Relaxed structures from a DFT study of O2 adsorbed on Rh(111) precovered with 4.0 Cl per nm²

They can include metastable forms and reference structures, such as a clean host or a free molecule. Learned potentials proposed many of the starting structures, and made any amorphous part.

A slab (Cl4O2Rh64), relaxed in rev-vdW-DF2 with the first 32 atoms held:
70
Lattice="10.7803 0 0 -5.3901 9.336 0 0 0 22.5" pbc="T T F"
Rh 0 1.556 6
Rh 2.695 1.556 6
Rh 5.39 1.556 6
Rh 8.085 1.556 6
Rh -1.347 3.89 6
Rh 1.347 3.89 6
Rh 4.043 3.89 6
Rh 6.738 3.89 6
Rh -2.695 6.224 6
Rh 0 6.224 6
Rh 2.695 6.224 6
Rh 5.39 6.224 6
Rh -4.043 8.558 6
Rh -1.348 8.558 6
Rh 1.348 8.558 6
Rh 4.043 8.558 6
Rh 1.347 0.778 8.2
Rh 4.043 0.778 8.2
Rh 6.738 0.778 8.2
Rh 9.433 0.778 8.2
Rh 0 3.112 8.2
Rh 2.695 3.112 8.2
Rh 5.39 3.112 8.2
Rh 8.085 3.112 8.2
Rh -1.347 5.446 8.2
Rh 1.347 5.446 8.2
Rh 4.043 5.446 8.2
Rh 6.738 5.446 8.2
Rh -2.695 7.78 8.2
Rh 0 7.78 8.2
Rh 2.695 7.78 8.2
Rh 5.39 7.78 8.2
Rh 6.729 2.335 10.348
Rh 6.733 7.005 10.343
Rh 2.693 9.334 10.345
Rh 0.006 0.011 10.414
Rh -1.345 2.34 10.355
Rh 1.348 2.337 10.358
Rh 4.035 2.335 10.358
Rh -0.006 4.689 10.389
Rh 2.692 4.671 10.43
Rh 5.382 4.677 10.37
Rh 8.09 4.657 10.406
Rh -1.362 6.995 10.357
Rh 1.325 6.99 10.377
Rh 4.04 7.001 10.361
Rh -2.683 9.323 10.405
Rh -0.01 9.329 10.417
Rh 2.695 1.549 12.522
Rh 5.387 1.545 12.546
Rh 8.089 1.567 12.504
Rh -1.372 3.909 12.55
Rh 6.763 3.879 12.543
Rh -2.734 6.212 12.532
Rh 5.389 6.232 12.541
Rh 1.364 8.605 12.524
Rh 4.056 8.597 12.536
Rh 0.008 1.542 12.555
Rh 1.37 3.906 12.565
Rh 4.01 3.904 12.565
Rh 2.699 6.207 12.559
Rh -0.025 6.265 12.618
Rh -4.048 8.575 12.565
Rh -1.315 8.567 12.631
Cl -0.008 3.123 14.405
Cl 5.379 3.115 14.406
Cl 6.718 7.006 14.437
Cl 2.716 7.81 14.395
O -0.39 6.778 14.476
O -0.967 8.031 14.483

A slab (Cl4O2Rh64), relaxed in rev-vdW-DF2 with the first 32 atoms held:
70
Lattice="10.7803 0 0 -5.3901 9.336 0 0 0 22.5" pbc="T T F"
Rh 0 1.556 6
Rh 2.695 1.556 6
Rh 5.39 1.556 6
Rh 8.085 1.556 6
Rh -1.347 3.89 6
Rh 1.347 3.89 6
Rh 4.043 3.89 6
Rh 6.738 3.89 6
Rh -2.695 6.224 6
Rh 0 6.224 6
Rh 2.695 6.224 6
Rh 5.39 6.224 6
Rh -4.043 8.558 6
Rh -1.348 8.558 6
Rh 1.348 8.558 6
Rh 4.043 8.558 6
Rh 1.347 0.778 8.2
Rh 4.043 0.778 8.2
Rh 6.738 0.778 8.2
Rh 9.433 0.778 8.2
Rh 0 3.112 8.2
Rh 2.695 3.112 8.2
Rh 5.39 3.112 8.2
Rh 8.085 3.112 8.2
Rh -1.347 5.446 8.2
Rh 1.347 5.446 8.2
Rh 4.043 5.446 8.2
Rh 6.738 5.446 8.2
Rh -2.695 7.78 8.2
Rh 0 7.78 8.2
Rh 2.695 7.78 8.2
Rh 5.39 7.78 8.2
Rh 6.729 2.338 10.348
Rh 6.734 6.991 10.334
Rh 5.393 0.001 10.409
Rh -1.346 2.333 10.357
Rh 1.347 2.335 10.358
Rh 4.035 2.332 10.357
Rh -0.001 4.682 10.381
Rh 2.697 4.668 10.429
Rh 5.387 4.671 10.363
Rh 8.086 4.655 10.404
Rh -1.366 6.996 10.375
Rh 1.34 6.997 10.37
Rh 4.052 6.996 10.373
Rh -5.38 9.334 10.417
Rh -2.703 9.319 10.404
Rh 2.697 9.333 10.352
Rh 2.701 1.552 12.52
Rh 8.078 1.564 12.505
Rh -1.375 3.898 12.548
Rh 6.761 3.875 12.537
Rh 1.352 8.595 12.534
Rh 4.052 8.588 12.539
Rh -0.006 1.549 12.553
Rh 5.387 1.541 12.55
Rh 1.37 3.909 12.563
Rh 4.013 3.904 12.567
Rh -2.74 6.229 12.584
Rh -0.036 6.228 12.565
Rh 2.711 6.203 12.56
Rh 5.416 6.245 12.563
Rh -4.053 8.611 12.597
Rh -1.349 8.568 12.57
O 6.647 6.501 14.203
Cl -0.01 3.119 14.408
Cl 5.376 3.108 14.404
Cl 2.758 7.787 14.402
O -4.117 7.907 14.428
Cl -0.76 7.35 14.546

A slab (Cl4O2Rh64), relaxed in rev-vdW-DF2 with the first 32 atoms held:
70
Lattice="10.7803 0 0 -5.3901 9.336 0 0 0 22.5" pbc="T T F"
Rh 0 1.556 6
Rh 2.695 1.556 6
Rh 5.39 1.556 6
Rh 8.085 1.556 6
Rh -1.347 3.89 6
Rh 1.347 3.89 6
Rh 4.043 3.89 6
Rh 6.738 3.89 6
Rh -2.695 6.224 6
Rh 0 6.224 6
Rh 2.695 6.224 6
Rh 5.39 6.224 6
Rh -4.043 8.558 6
Rh -1.348 8.558 6
Rh 1.348 8.558 6
Rh 4.043 8.558 6
Rh 1.347 0.778 8.2
Rh 4.043 0.778 8.2
Rh 6.738 0.778 8.2
Rh 9.433 0.778 8.2
Rh 0 3.112 8.2
Rh 2.695 3.112 8.2
Rh 5.39 3.112 8.2
Rh 8.085 3.112 8.2
Rh -1.347 5.446 8.2
Rh 1.347 5.446 8.2
Rh 4.043 5.446 8.2
Rh 6.738 5.446 8.2
Rh -2.695 7.78 8.2
Rh 0 7.78 8.2
Rh 2.695 7.78 8.2
Rh 5.39 7.78 8.2
Rh 6.732 2.337 10.35
Rh 6.733 7.006 10.34
Rh 8.084 0.011 10.369
Rh -1.344 2.344 10.354
Rh 1.349 2.338 10.36
Rh 4.035 2.334 10.356
Rh -2.69 4.675 10.364
Rh -0.001 4.675 10.428
Rh 2.689 4.686 10.387
Rh 5.384 4.66 10.415
Rh -1.362 6.991 10.36
Rh 1.324 6.99 10.374
Rh 4.038 6.998 10.363
Rh -5.387 9.333 10.391
Rh -2.683 9.333 10.427
Rh -0.011 9.317 10.398
Rh 0.007 1.55 12.515
Rh 5.384 1.557 12.512
Rh 8.09 1.558 12.535
Rh -1.322 3.901 12.548
Rh 6.707 3.883 12.545
Rh -2.73 6.226 12.524
Rh 2.698 6.22 12.547
Rh 1.356 8.606 12.523
Rh 4.061 8.595 12.536
Rh 2.695 1.538 12.555
Rh 1.317 3.907 12.56
Rh 4.06 3.9 12.559
Rh -0.024 6.244 12.637
Rh 5.391 6.215 12.551
Rh -4.055 8.575 12.563
Rh -1.309 8.565 12.627
Cl 2.689 3.116 14.413
Cl 8.076 3.111 14.403
Cl 6.713 7.014 14.434
Cl 2.718 7.809 14.393
O -0.387 6.787 14.486
O -0.966 8.039 14.484

A slab (Cl4O2Rh64), relaxed in rev-vdW-DF2 with the first 32 atoms held:
70
Lattice="10.7803 0 0 -5.3901 9.336 0 0 0 22.5" pbc="T T F"
Rh 0 1.556 6
Rh 2.695 1.556 6
Rh 5.39 1.556 6
Rh 8.085 1.556 6
Rh -1.347 3.89 6
Rh 1.347 3.89 6
Rh 4.043 3.89 6
Rh 6.738 3.89 6
Rh -2.695 6.224 6
Rh 0 6.224 6
Rh 2.695 6.224 6
Rh 5.39 6.224 6
Rh -4.043 8.558 6
Rh -1.348 8.558 6
Rh 1.348 8.558 6
Rh 4.043 8.558 6
Rh 1.347 0.778 8.2
Rh 4.043 0.778 8.2
Rh 6.738 0.778 8.2
Rh 9.433 0.778 8.2
Rh 0 3.112 8.2
Rh 2.695 3.112 8.2
Rh 5.39 3.112 8.2
Rh 8.085 3.112 8.2
Rh -1.347 5.446 8.2
Rh 1.347 5.446 8.2
Rh 4.043 5.446 8.2
Rh 6.738 5.446 8.2
Rh -2.695 7.78 8.2
Rh 0 7.78 8.2
Rh 2.695 7.78 8.2
Rh 5.39 7.78 8.2
Rh 8.083 0 10.346
Rh 1.339 2.334 10.349
Rh 0.009 0 10.41
Rh 2.695 0.002 10.358
Rh 5.384 0 10.422
Rh 6.738 2.334 10.364
Rh 9.418 2.333 10.37
Rh 4.048 2.358 10.388
Rh -0.011 4.672 10.352
Rh 2.696 4.662 10.385
Rh 5.396 4.676 10.364
Rh 8.08 4.67 10.428
Rh -1.352 7.006 10.355
Rh 1.363 7 10.4
Rh 4.047 7.013 10.359
Rh 6.725 6.998 10.38
Rh 0.014 1.531 12.544
Rh 5.358 1.548 12.55
Rh 8.081 1.541 12.541
Rh 2.688 1.553 12.511
Rh 1.326 3.889 12.531
Rh -0.008 6.231 12.515
Rh 4.035 8.566 12.548
Rh -1.378 3.909 12.56
Rh 3.965 3.909 12.605
Rh 6.754 3.876 12.559
Rh -2.705 6.194 12.559
Rh 2.655 6.191 12.575
Rh 5.375 6.233 12.58
Rh 1.335 8.537 12.564
Rh -4.071 8.57 12.553
Rh -1.333 8.567 12.555
O 3.525 5.329 14.231
Cl -0.015 3.12 14.404
O 4.751 6.004 14.435
Cl -2.706 7.783 14.406
Cl 2.696 9.275 14.443
Cl 5.686 2.903 14.483

A slab (Cl4O2Rh64), relaxed in rev-vdW-DF2 with the first 32 atoms held:
70
Lattice="10.7803 0 0 -5.3901 9.336 0 0 0 22.5" pbc="T T F"
Rh 0 1.556 6
Rh 2.695 1.556 6
Rh 5.39 1.556 6
Rh 8.085 1.556 6
Rh -1.347 3.89 6
Rh 1.347 3.89 6
Rh 4.043 3.89 6
Rh 6.738 3.89 6
Rh -2.695 6.224 6
Rh 0 6.224 6
Rh 2.695 6.224 6
Rh 5.39 6.224 6
Rh -4.043 8.558 6
Rh -1.348 8.558 6
Rh 1.348 8.558 6
Rh 4.043 8.558 6
Rh 1.347 0.778 8.2
Rh 4.043 0.778 8.2
Rh 6.738 0.778 8.2
Rh 9.433 0.778 8.2
Rh 0 3.112 8.2
Rh 2.695 3.112 8.2
Rh 5.39 3.112 8.2
Rh 8.085 3.112 8.2
Rh -1.347 5.446 8.2
Rh 1.347 5.446 8.2
Rh 4.043 5.446 8.2
Rh 6.738 5.446 8.2
Rh -2.695 7.78 8.2
Rh 0 7.78 8.2
Rh 2.695 7.78 8.2
Rh 5.39 7.78 8.2
Rh 2.691 4.669 10.344
Rh 6.743 6.987 10.339
Rh 2.696 9.332 10.35
Rh -1.349 2.347 10.387
Rh 1.345 2.323 10.417
Rh 4.04 2.34 10.367
Rh 6.737 2.322 10.399
Rh -2.697 4.671 10.36
Rh 0.001 4.661 10.366
Rh 5.381 4.666 10.371
Rh -1.358 7.001 10.402
Rh 1.339 6.991 10.4
Rh 4.042 7.008 10.409
Rh -5.386 9.329 10.374
Rh -2.714 9.328 10.378
Rh -0.012 9.333 10.353
Rh 2.675 1.563 12.546
Rh 6.722 3.868 12.506
Rh 0 6.242 12.55
Rh 1.345 8.547 12.516
Rh 4.007 8.549 12.542
Rh -1.329 8.55 12.539
Rh 0.007 1.583 12.558
Rh 5.419 1.572 12.555
Rh 8.045 1.581 12.556
Rh -1.353 3.896 12.552
Rh 1.363 3.883 12.553
Rh 4.055 3.912 12.559
Rh -2.758 6.249 12.59
Rh 2.703 6.237 12.56
Rh 5.412 6.242 12.569
Rh -4.06 8.582 12.579
O 6.63 6.508 14.218
Cl 4.056 0.795 14.401
Cl 9.397 0.806 14.403
Cl 2.735 4.689 14.445
O -4.103 7.913 14.43
Cl -1.014 5.268 14.495
